Relaxed structures: amorphous As27Si18Te45.1Se9.9

A learned potential made each cell by melting and quenching, and set its density. DFT then relaxed only the atoms.

A cell of the glass (As22Se8Si15Te37), relaxed in r2SCAN-D3:
82
Lattice="13.9765 0 0 0 13.9765 0 0 0 13.9765" pbc="T T T"
Te 8.232 11.696 0.008
Te 4.404 6.066 0.336
Te 12.892 7.478 0.361
Te 12.011 3.275 1.128
Te 10.352 7.234 1.415
Si 13.911 9.472 1.582
Te 1.514 12.651 1.579
As 3.447 10.9 1.771
As 2.156 8.739 2.009
Te 6.537 8.679 2.004
Si 7.339 11.081 2.277
As 0.262 4.203 2.614
Si 10.98 5.039 2.552
Te 4.545 3.524 2.689
Te 7.734 0.72 3.168
Te 5.671 12.781 3.183
Te 8.718 4.184 3.313
Se 12.649 10.05 3.395
Te 12.008 13.636 3.617
As 0.643 2.037 3.812
Te 2.773 5.269 4.021
Te 9.171 10.881 3.97
Te 12.746 5.547 4.313
Te 5.069 8.519 4.3
Si 9.591 13.347 4.254
As 12.411 1.916 4.942
Te 4.396 1.793 4.962
Si 2.228 3.117 5.264
Te 9.096 7.559 5.398
Si 13.751 10.637 5.374
Te 1.43 12.538 5.551
As 8.963 4.95 5.808
Si 6.665 7.489 5.983
Se 0.82 8.693 6.016
Se 9.449 0.016 6.426
Te 6.271 5.061 6.502
As 3.397 11.028 6.492
As 11.779 10.95 6.753
Te 5.142 12.929 7.028
As 13.204 0.965 7.13
Si 11.453 13.276 7.304
Se 3.41 5.967 7.481
Te 1.859 3.964 7.604
Se 6.044 8.858 7.72
Si 0.883 9.263 8.259
Te 11.922 2.866 8.484
Te 7.869 2.326 8.611
As 12.114 7.722 8.554
As 8.93 6.374 8.747
As 2.899 10.389 8.842
As 12.703 10.139 8.891
Si 7.297 7.99 9.422
Se 10.681 13.244 9.501
Si 10.134 1.496 9.6
Te 0.459 7.227 9.684
Te 5.38 12.925 9.853
As 8.057 4.478 9.996
Se 8.413 9.904 9.984
Te 1.413 12.21 9.999
As 3.142 0.28 10.072
Si 10.579 7.168 10.325
As 4.523 3.637 10.595
Te 0.654 3.043 11.115
Se 5.878 7.35 11.127
Si 6.192 5.11 11.393
As 2.516 4.847 11.463
Te 11.476 5.255 11.706
Te 13.297 0.082 11.817
Te 9.71 8.877 11.941
Si 9.304 4.035 11.975
Te 9.823 1.613 12.113
As 3.252 0.487 12.573
Si 4.311 2.628 12.726
As 1.043 1.484 13.221
Te 4.16 10.637 13.22
Te 5.758 12.902 13.313
As 7.473 4.758 13.435
Te 2.376 7.839 13.546
Te 12.105 12.415 13.662
As 2.753 4.092 13.831
As 0.348 11.077 13.835
Te 6.511 2.348 13.946

A cell of the glass (As22Se8Si14Te36), relaxed in r2SCAN-D3:
80
Lattice="13.8632 0 0 0 13.8632 0 0 0 13.8632" pbc="T T T"
As 0.277 9.752 0.057
Si 0.611 7.381 0.203
Te 11.468 3.719 0.613
As 1.799 12.897 0.737
Te 8.813 4.681 0.935
Te 11.232 0.95 1.386
As 2.198 10.535 1.419
Te 3.899 6.062 1.816
Se 8.578 11.518 1.785
Si 8.121 9.266 2.051
Se 5.399 13.36 2.069
Te 12.717 10.116 2.283
Te 1.183 6.215 2.362
Si 3.183 13.756 2.478
Te 0.075 13.399 2.701
Te 2.593 2.324 2.945
Te 5.712 9.255 2.881
Te 11.761 7.581 2.977
Te 8.455 5.69 3.506
As 9.327 8.158 3.821
Te 5.103 2.801 4.001
Si 5.981 0.432 4.09
Te 8.384 1.177 4.178
Te 11.599 3.869 4.185
Te 2.21 12.549 4.47
As 6.727 10.633 4.907
Te 11.103 12.426 5.274
Te 13.4 2.114 5.531
As 3.383 8.793 5.607
As 5.392 12.606 5.734
Se 1.7 5.305 5.936
Te 13.756 10.036 6.028
As 5.787 8.757 6.236
Si 9.079 13.686 6.163
As 10.706 4.367 6.585
Si 2.83 6.987 7.055
Te 12.04 6.541 7.237
Si 12.766 12.029 7.18
Te 3.808 1.889 7.316
As 7.312 12.518 7.338
As 2.146 10.063 7.388
Si 2.802 4.161 7.567
Te 0.844 13.667 7.588
As 12.164 2.691 7.711
Te 7.958 6.251 7.688
As 10.112 1.103 7.898
Te 9.912 10.056 8.003
Se 4.405 5.709 8.109
Se 1.614 8.07 8.644
Te 8.036 2.45 8.654
Te 5.667 9.511 8.707
As 6.465 0.384 8.922
Si 10.154 6.582 8.901
As 11.759 11.421 9.223
Se 1.391 3.743 9.329
Si 2.715 1.891 9.648
As 7.253 7.674 9.778
As 10.294 13.339 9.785
As 3.633 12.613 10.037
As 9.621 8.56 10.114
As 1.454 13.805 10.202
Te 10.426 4.618 10.46
Te 11.9 1.044 11.134
Te 13.036 5.43 11.134
As 4.442 2.315 11.24
Te 2.908 10.358 11.237
Si 6.82 13.518 11.223
Te 7.255 11.074 11.563
As 4.572 13.814 12.016
Te 2.124 6.701 12.161
Te 6.117 5.485 12.702
Se 10.916 11.736 12.769
Si 10.497 0.123 13.005
Te 8.106 0.953 12.982
Se 3.038 2.928 13.119
Si 3.815 5.097 13.357
Te 12.081 6.698 13.445
Si 8.906 10.889 13.468
Te 8.696 8.394 13.632
Te 4.222 10.328 13.62

A cell of the glass (As22Se8Si15Te37), relaxed in r2SCAN-D3:
82
Lattice="13.9765 0 0 0 13.9765 0 0 0 13.9765" pbc="T T T"
Te 9.192 1.572 0.119
As 0.247 3.874 1.191
Te 3.385 3.068 1.285
As 2.296 0.66 1.548
Te 12.956 7.76 1.541
As 7.118 2.132 1.609
Se 11.821 4.168 1.57
Te 5.264 6.236 1.636
Te 12.395 10.484 1.563
Te 9.246 7.606 1.823
Se 12.437 0.453 1.898
Te 2.876 8.822 1.931
Si 10.864 2.108 1.974
Te 7.821 5.254 2.058
Si 0.318 1.763 2.327
Te 6.367 13.749 2.64
Si 4.822 8.031 3.349
Si 0.753 8.298 3.286
As 6.674 9.524 3.337
As 8.611 12.516 3.318
Se 1.122 12.185 3.475
Si 13.686 10.409 3.752
Se 9.729 2.301 3.968
Te 4.731 3.066 4.117
Se 0.893 6.32 4.463
Te 10.003 7.664 4.469
As 5.218 11.151 4.506
Te 0.354 2.402 4.752
As 9.796 0.065 4.934
Si 7.74 8.537 5.274
Si 7.3 12.019 5.315
Si 2.767 2.056 5.426
As 4.202 7.508 5.565
Si 1.473 12.498 5.728
Te 12.138 10.671 5.766
As 3.442 13.771 5.99
As 7.583 0.275 6.138
As 6.431 6.667 6.151
As 4.54 9.807 6.494
Te 1.925 10.156 6.567
Te 5.572 2.451 6.808
Te 0.057 7.076 6.823
Te 13.216 13.055 6.756
Te 8.294 10.35 6.959
Te 2.988 3.47 7.465
As 8.313 4.467 7.767
As 13.474 4.127 8.527
Te 9.974 6.461 8.472
Te 2.257 6.77 8.579
Te 3.351 13.756 8.597
Te 9.946 2.587 8.674
Te 6.089 7.227 8.736
Te 5.54 12.123 8.694
Te 7.771 13.761 8.747
Se 13.513 9.274 9.07
Si 11.307 4.556 9.397
Si 6.94 4.985 9.653
Te 13.346 1.79 9.783
Si 0.769 5.352 10.141
Se 5.557 3.203 10.198
Se 11.596 11.532 10.348
Si 1.277 8.704 10.512
As 12.217 7.937 10.623
As 2.972 10.32 10.751
As 2.045 3.683 11.264
As 0.21 7.001 11.809
Te 11.432 4.795 11.915
Te 7.607 5.513 12.052
Te 4.936 9.174 12.113
As 11.761 9.905 12.109
Te 10.699 13.185 12.064
As 12.33 2.35 12.172
Te 9.107 9.452 12.223
Si 5.54 4.085 12.313
Te 3.434 5.551 12.482
Te 1.046 10.481 12.517
Te 6.916 12.878 12.462
Si 0.515 2.852 12.971
Te 1.402 0.444 13.092
As 9 11.721 13.518
As 5.353 2.079 13.744
Te 5.13 11.291 13.832

A cell of the glass (As22Se8Si15Te37), relaxed in r2SCAN-D3:
82
Lattice="13.9765 0 0 0 13.9765 0 0 0 13.9765" pbc="T T T"
Te 13.292 2.966 0.227
As 11.572 13.586 0.169
Te 6.417 10.212 0.336
Si 13.963 6.217 0.386
Te 5.622 4.928 1.029
As 7.734 3.293 1.179
Si 8.982 6.991 1.162
Te 2.013 0.543 1.416
As 0.925 4.44 1.638
Se 13.857 8.141 1.657
As 3.866 12.681 1.743
Te 12.813 12.032 1.809
Te 9.793 0.577 1.89
Te 9.623 4.787 2.211
Te 10.637 10.26 2.32
As 6.047 13.783 2.371
Te 8.181 8.282 3.073
Te 6.839 11.554 3.535
As 13.527 5.002 3.613
Te 6.939 2.449 3.689
Si 0.399 7.245 3.72
Si 9.369 11.572 4.043
Te 2.999 11.703 4.011
Te 3.293 3.136 4.079
Te 2.888 7.287 4.31
As 9.868 13.827 4.4
As 6.804 4.86 4.767
Te 12.996 8.792 5.175
Te 0.887 3.623 5.4
As 4.431 13.428 5.418
Te 12.239 13.266 5.461
Te 10.281 3.093 5.601
Si 4.904 3.952 5.848
Se 9.455 10.587 6.16
Te 2.927 9.138 6.342
Si 8.24 4.254 6.546
As 5.635 1.946 6.898
Te 6.084 12.087 7.006
Si 0.566 8.749 7.146
Te 2.474 13.952 7.083
Si 10.791 12.149 7.205
Te 9.174 6.425 7.463
Te 3.986 5.538 7.583
Te 11.936 3.833 7.681
As 12.908 1.49 8.329
As 7.308 3.005 8.349
As 3.704 1.876 8.444
Se 0.349 6.846 8.419
Te 0.506 10.918 8.42
Se 9.415 13.58 8.386
Si 12.037 11.11 8.923
Si 5.849 4.739 9.024
As 4.665 12.212 9.223
Te 10.968 8.913 9.544
Te 7.454 6.67 9.62
As 11.046 0.685 9.835
As 4.982 0.554 10.086
Si 12.998 7.53 10.173
As 1.14 13.848 10.264
Te 0.253 2.327 10.461
Se 6.668 11.556 10.571
Si 11.891 12.582 10.761
Te 12.112 5.301 10.924
Te 4.398 8.326 11.342
Te 5.156 4.217 11.384
Si 3.149 0.15 11.544
Si 7.556 4.955 11.809
Se 0.186 8.604 11.789
Te 8.853 1.129 11.896
Se 13.843 12.675 11.954
As 6.821 8.622 12.277
Se 3.418 12.009 12.398
As 1.378 6.577 12.459
As 9.215 3.546 12.59
Te 10.353 11.76 12.574
Si 5.72 11.974 12.612
Te 3.051 1.976 13.292
Te 10.403 7.913 13.351
Te 6.512 0.244 13.625
As 11.847 5.345 13.592
As 7.183 6.504 13.62
Te 3.169 7.931 13.774

A cell of the glass (As22Se8Si14Te36), relaxed in r2SCAN-D3:
80
Lattice="13.8632 0 0 0 13.8632 0 0 0 13.8632" pbc="T T T"
Te 5.007 6.817 0.05
Te 4.413 13.168 0.059
Te 9.621 13.525 0.305
Te 13.216 3.229 0.409
Te 2.487 10.444 1.048
As 7.549 10.531 0.977
Si 6.041 4.731 1.115
Te 8.549 5.143 1.236
Te 0.042 9.153 1.211
Te 7.589 1.242 1.53
As 9.81 11.259 1.455
Te 2.731 2.426 1.701
Te 13.032 12.583 1.844
Te 1.083 6.826 2.189
As 1.731 12.491 2.473
As 0.231 2.048 2.578
Te 10.969 7.68 2.784
Si 7.499 9.14 2.913
Te 10.593 1.892 2.996
Si 8.547 7.022 2.962
Se 5.661 4.009 3.259
Se 5.273 8.759 3.316
As 8.347 12.492 3.868
Te 4.69 13.22 4.02
As 3.977 5.441 4.24
As 0.598 3.731 4.416
Te 10.617 13.555 4.686
Si 5.521 7.164 4.944
Te 10.828 9.447 4.894
As 8.329 10.214 4.926
Te 1.135 11.582 4.881
As 2.634 2.393 4.974
Te 10.712 3.831 4.996
Te 7.879 6.334 5.311
Si 6.745 13.398 5.481
Se 7.387 1.733 5.698
Si 3.049 12.908 5.918
Te 12.883 2.571 6.136
As 3.939 4.021 6.289
As 1.735 0.907 6.711
Se 4.786 8.435 6.677
As 1.917 5.107 7.225
As 9.402 12.812 7.646
Si 8.209 1.054 7.731
Se 3.997 11.793 7.693
Si 6.112 12.7 7.708
Te 10.068 8.173 8.311
As 9.743 2.726 8.441
Te 11.842 6.088 8.475
As 5.362 7.007 8.534
As 7.754 11.124 8.46
Te 12.959 13.356 8.625
Te 7.636 4.327 8.674
Si 3.094 6.4 8.838
Se 6.342 0.708 9.028
As 2.67 1.393 8.961
Si 1.841 3.634 9.146
Te 1.585 8.444 9.149
Si 10.623 13.36 9.63
Si 0.533 1.045 10.046
Se 13.651 3.24 10.147
Te 13.51 7.019 10.434
Te 5.027 8.916 10.386
Se 3.19 4.877 10.552
Si 9.064 7.711 10.56
Te 9.95 1.616 10.822
As 7.852 11.539 10.918
Te 10.477 11.284 11.019
Te 8.31 5.374 11.098
Te 1.807 11.783 11.074
Si 7.401 9.211 11.219
Te 4.558 12.01 11.428
As 1.238 0.214 12.185
Te 10.252 8.161 12.799
Te 12.869 12.915 12.939
Te 5.333 3.297 13.018
As 6.364 0.875 13.142
As 1.785 3.303 13.342
As 7.705 8.456 13.463
Te 2.277 6.131 13.661

A cell of the glass (As22Se8Si15Te37), relaxed in r2SCAN-D3:
82
Lattice="13.9765 0 0 0 13.9765 0 0 0 13.9765" pbc="T T T"
As 13.557 7.556 0.082
As 6.886 6.26 0.288
As 8.716 13.648 0.817
Se 4.529 3.29 0.884
Te 4.164 11.321 0.956
As 12.066 2.001 1.154
Te 11.082 4.481 1.372
Si 5.589 9.339 1.483
Te 8.037 9.887 1.512
As 8.126 1.94 1.648
Si 5.428 5.13 1.888
As 8.486 7.376 1.938
As 2.044 9.921 1.884
Te 11.91 11.671 2.092
Te 5.693 1.524 2.574
Te 3.428 6.412 2.72
Si 10.124 13.329 2.689
Te 13.033 8.538 3.156
As 11.047 1.429 3.345
Te 1.661 12.24 3.305
As 4.882 8.372 3.585
As 7.054 7.186 3.928
Te 6.719 4.535 3.992
Te 0.162 5.98 4.014
Te 11.556 4.902 4.061
Si 13.19 12.392 4.122
Se 12.925 0.619 4.623
Te 8.954 12.348 4.701
Te 7.436 0.658 5.001
As 5.084 11.331 4.973
As 2.029 8.928 5.327
Si 13.638 9.202 5.474
As 2.676 11.335 5.701
Te 3.377 0.943 5.831
Te 1.125 3.486 5.758
Te 8.126 8.668 5.767
Se 12.921 11.31 6.104
Si 5.405 13.428 6.056
As 5.866 9.727 6.759
Se 12.514 7.786 6.885
Te 9.967 4.319 7.018
Se 3.755 6.308 7.319
Si 2.305 8.059 7.516
Si 2.257 4.556 7.649
Te 11.623 2.517 8.195
Si 6.024 13.449 8.3
Si 2.926 1.062 8.369
Si 0.215 7.39 8.401
Te 7.264 11.23 8.449
As 0.538 0.651 8.613
Te 3.167 10.142 8.628
Te 10.562 -0.001 8.737
Te 7.114 1.763 8.742
Se 3.581 3.18 8.996
As 0.453 5.101 9.061
Te 8.207 5.158 9.239
As 4.037 13.252 9.575
As 6.081 7.866 9.908
Te 0.419 12.312 9.939
As 9.817 7.156 9.994
Si 8.786 0.76 10.372
Te 13.277 8.705 10.36
As 0.072 1.928 10.724
Te 5.823 5.575 11.066
Te 1.948 5.762 11.146
Te 4.28 9.408 11.054
Te 8.184 8.826 11.191
Te 7.51 12.861 11.502
Te 5.058 0.368 11.727
Te 12.151 4.795 11.746
Si 13.583 13.782 11.796
Si 13.741 6.735 11.867
As 9.684 2.343 11.979
Te 2.257 1.896 12.236
As 10.01 6.208 12.237
Se 11.525 13.049 12.505
Te 7.455 2.905 13.249
Te 11.068 8.286 13.545
Te 0.825 9.854 13.549
Si 10.502 0.812 13.65
Se 5.214 7.918 13.734
Te 1.119 13.841 13.81
